Relaxed structures: Ni8N

In Ni8N, one Ni atom in 32 (13-fold site) was replaced by Fe, Co or Pd. All runs used one cell of 36 atoms, in which the atoms and the lattice relaxed.

Ni8N (Fm-3m), spin-polarized, relaxed in r2SCAN:
{"group": "Fm-3m", "cell": {"a": 7.147}, "sites": [["N", "4a", 0, 0, 0], ["Ni", "8c", 0.25, 0.25, 0.25], ["Ni", "24e", 0, 0, 0.2576]]}

Fe substituting for Ni (13-fold site) in Ni8N (Fm-3m), 1 in 32, spin-polarized, relaxed in r2SCAN:
{"group": "P4mm", "cell": {"a": 7.146, "c": 7.178}, "sites": [["Fe", "1a", 0, 0, 0.2598], ["N", "1a", 0, 0, 0.9946], ["N", "1b", 0.5, 0.5, 0.0014], ["N", "2c", 0, 0.5, 0.4989], ["Ni", "1a", 0, 0, 0.7412], ["Ni", "1b", 0.5, 0.5, 0.2569], ["Ni", "1b", 0.5, 0.5, 0.7433], ["Ni", "2c", 0, 0.5, 0.243], ["Ni", "2c", 0, 0.5, 0.7567], ["Ni", "4d", 0.2477, 0.2477, 0.2493], ["Ni", "4d", 0.2504, 0.2504, 0.7504], ["Ni", "4e", 0, 0.2422, 0.5029], ["Ni", "4e", 0, 0.2586, 0.9991], ["Ni", "4f", 0.2423, 0.5, 0.0003], ["Ni", "4f", 0.2579, 0.5, 0.4995]]}

Fe substituting for Ni (13-fold site) in Ni8N (Fm-3m), 1 in 32, spin-polarized, relaxed in PBEsol:
{"group": "P4mm", "cell": {"a": 7.116, "c": 7.128}, "sites": [["Fe", "1a", 0, 0, 0.2587], ["N", "1a", 0, 0, 0.0006], ["N", "1b", 0.5, 0.5, 0.0001], ["N", "2c", 0, 0.5, 0.499], ["Ni", "1a", 0, 0, 0.7439], ["Ni", "1b", 0.5, 0.5, 0.2564], ["Ni", "1b", 0.5, 0.5, 0.743], ["Ni", "2c", 0, 0.5, 0.2431], ["Ni", "2c", 0, 0.5, 0.7563], ["Ni", "4d", 0.2476, 0.2476, 0.2497], ["Ni", "4d", 0.2503, 0.2503, 0.7501], ["Ni", "4e", 0, 0.2422, 0.5018], ["Ni", "4e", 0, 0.258, 0.999], ["Ni", "4f", 0.2431, 0.5, 0.0002], ["Ni", "4f", 0.2572, 0.5, 0.4992]]}

Co substituting for Ni (13-fold site) in Ni8N (Fm-3m), 1 in 32, spin-polarized, relaxed in r2SCAN:
{"group": "P4mm", "cell": {"a": 7.147, "c": 7.155}, "sites": [["Co", "1a", 0, 0, 0.261], ["N", "1a", 0, 0, 0.9982], ["N", "1b", 0.5, 0.5, 0.0004], ["N", "2c", 0, 0.5, 0.4988], ["Ni", "1a", 0, 0, 0.7427], ["Ni", "1b", 0.5, 0.5, 0.2572], ["Ni", "1b", 0.5, 0.5, 0.7428], ["Ni", "2c", 0, 0.5, 0.2425], ["Ni", "2c", 0, 0.5, 0.757], ["Ni", "4d", 0.2486, 0.2486, 0.2498], ["Ni", "4d", 0.2505, 0.2505, 0.7502], ["Ni", "4e", 0, 0.2415, 0.5008], ["Ni", "4e", 0, 0.2578, 0.9995], ["Ni", "4f", 0.2424, 0.5, 0.0002], ["Ni", "4f", 0.2575, 0.5, 0.4998]]}

Co substituting for Ni (13-fold site) in Ni8N (Fm-3m), 1 in 32, spin-polarized, relaxed in PBEsol:
{"group": "P4mm", "cell": {"a": 7.119, "c": 7.109}, "sites": [["Co", "1a", 0, 0, 0.2583], ["N", "1a", 0, 0, 0.0026], ["N", "1b", 0.5, 0.5, 0.9998], ["N", "2c", 0, 0.5, 0.4993], ["Ni", "1a", 0, 0, 0.7444], ["Ni", "1b", 0.5, 0.5, 0.2567], ["Ni", "1b", 0.5, 0.5, 0.7426], ["Ni", "2c", 0, 0.5, 0.2428], ["Ni", "2c", 0, 0.5, 0.7568], ["Ni", "4d", 0.2483, 0.2483, 0.25], ["Ni", "4d", 0.25, 0.25, 0.7499], ["Ni", "4e", 0, 0.2422, 0.5004], ["Ni", "4e", 0, 0.2575, 0.9997], ["Ni", "4f", 0.2432, 0.5, 0.0002], ["Ni", "4f", 0.2569, 0.5, 0.4993]]}

Pd substituting for Ni (13-fold site) in Ni8N (Fm-3m), 1 in 32, spin-polarized, relaxed in r2SCAN:
{"group": "P4mm", "cell": {"a": 7.162, "c": 7.227}, "sites": [["N", "1a", 0, 0, 0.9806], ["N", "1b", 0.5, 0.5, 0.9995], ["N", "2c", 0, 0.5, 0.5], ["Ni", "1a", 0, 0, 0.7342], ["Ni", "1b", 0.5, 0.5, 0.2561], ["Ni", "1b", 0.5, 0.5, 0.7437], ["Ni", "2c", 0, 0.5, 0.2433], ["Ni", "2c", 0, 0.5, 0.7575], ["Ni", "4d", 0.2519, 0.2519, 0.7511], ["Ni", "4d", 0.2552, 0.2552, 0.2502], ["Ni", "4e", 0, 0.2473, 0.5068], ["Ni", "4e", 0, 0.2577, 0.9968], ["Ni", "4f", 0.2422, 0.5, 0.9996], ["Ni", "4f", 0.2586, 0.5, 0.5003], ["Pd", "1a", 0, 0, 0.2646]]}

Pd substituting for Ni (13-fold site) in Ni8N (Fm-3m), 1 in 32, spin-polarized, relaxed in PBEsol:
{"group": "P4mm", "cell": {"a": 7.131, "c": 7.191}, "sites": [["N", "1a", 0, 0, 0.9823], ["N", "1b", 0.5, 0.5, 0.9998], ["N", "2c", 0, 0.5, 0.5], ["Ni", "1a", 0, 0, 0.735], ["Ni", "1b", 0.5, 0.5, 0.2559], ["Ni", "1b", 0.5, 0.5, 0.7444], ["Ni", "2c", 0, 0.5, 0.2437], ["Ni", "2c", 0, 0.5, 0.7567], ["Ni", "4d", 0.2517, 0.2517, 0.751], ["Ni", "4d", 0.2549, 0.2549, 0.2502], ["Ni", "4e", 0, 0.2473, 0.506], ["Ni", "4e", 0, 0.2574, 0.9968], ["Ni", "4f", 0.2428, 0.5, 0.9998], ["Ni", "4f", 0.2579, 0.5, 0.5008], ["Pd", "1a", 0, 0, 0.2632]]}
